Relaxed structures from a DFT study of the aqueous cleavage of the Si-N bond of Si(OH)2-NH in the ring Si(OH)2NH(SiH2NH) (a cluster model of silicon nitride) by water; 3 further explicit waters

They can include metastable forms and fragments. Learned potentials proposed many of the starting structures.

The reactants' complex (14 H, 2 N, 6 O and 2 Si atoms, singlet), relaxed in B3LYP-D4 in a continuum of water:
24
pbc="F F F"
O 0.645 0.968 2.015
Si -0.215 0.694 0.663
O -0.244 -0.933 0.451
N -1.733 1.503 0.573
Si -1.239 2.533 -0.73
N 0.27 1.633 -0.738
O 1.361 -2.857 1.551
O 0.243 0.005 -3.08
O 2.321 -0.824 3.093
O -1.314 -1.83 -1.818
H 1.275 0.294 2.393
H -0.698 -1.288 -0.367
H -2.63 1.339 1.019
H -2.04 2.406 -1.972
H -1.086 3.975 -0.416
H 1.192 2.049 -0.862
H 0.808 -3.491 2.034
H 0.727 -2.222 1.137
H 0.274 0.608 -2.292
H -0.149 0.537 -3.789
H 3.246 -0.651 2.859
H 2.074 -1.645 2.596
H -0.834 -1.194 -2.407
H -2.253 -1.608 -1.914

The products' complex (14 H, 2 N, 6 O and 2 Si atoms, singlet), relaxed in B3LYP-D4 in a continuum of water:
24
pbc="F F F"
O 1.142 0.179 -2.372
Si 1.306 0.191 -0.741
O 2.825 0.748 -0.505
N 0.106 1.168 0.008
Si -0.867 0.898 1.405
N -2.228 -0.141 1.045
O -1.151 -1.113 -3.085
O 3.303 1.677 2.013
O -1.34 -2.203 -0.567
O 1.201 -1.314 -0.087
H 0.309 -0.235 -2.713
H 3.029 1.082 0.404
H -0.018 2.091 -0.414
H -0.119 0.187 2.467
H -1.292 2.237 1.885
H -2.957 0.279 0.463
H -1.342 -1.561 -2.226
H -1.909 -0.529 -3.24
H 2.61 2.32 2.233
H 3.192 0.969 2.668
H -1.745 -1.522 0.052
H -1.721 -3.06 -0.326
H 0.35 -1.795 -0.232
H -2.683 -0.552 1.865

An intermediate (14 H, 2 N, 6 O and 2 Si atoms, singlet), relaxed in B3LYP-D4 in a continuum of water:
24
pbc="F F F"
O -2.157 -0.854 -1.297
Si -0.771 -0.3 -0.547
O -0.777 -0.03 1.018
N 0.68 -0.197 -1.518
Si 1.304 -1.784 -1.479
N -0.094 -2.268 -0.481
O 0.099 3.374 0.197
O 0.85 1.67 2.115
O 0.016 -1.987 2.586
O -1.266 1.531 -1.005
H -2.847 -0.192 -1.448
H -0.74 -2.949 -0.89
H 1.047 0.643 -1.956
H 1.335 -2.524 -2.761
H 2.581 -1.986 -0.758
H 0.1 -2.561 0.484
H 0.874 3.644 -0.321
H 0.461 2.85 0.966
H 0.212 0.985 1.717
H 0.497 1.874 2.993
H 0.907 -1.748 2.88
H -0.285 -1.211 2.016
H -1.302 1.746 -1.952
H -0.725 2.273 -0.557

A reactant or product on its own (8 H, 2 N, 3 O and 2 Si atoms, singlet), relaxed in B3LYP-D4 in a continuum of water:
15
pbc="F F F"
N 0.256 -1.893 -0.82
Si -1.124 -1.274 0.036
N -0.629 0.209 0.781
Si 0.49 1.38 0.22
O -0.157 2.84 -0.17
O 1.235 0.728 -1.087
O 1.539 1.852 1.396
H 0.071 -2.44 -1.662
H 0.987 -2.358 -0.276
H -1.653 -2.141 1.118
H -2.169 -1.107 -1.005
H -1.1 0.431 1.661
H -0.834 2.859 -0.862
H 1.059 -0.246 -1.19
H 2.03 1.16 1.863
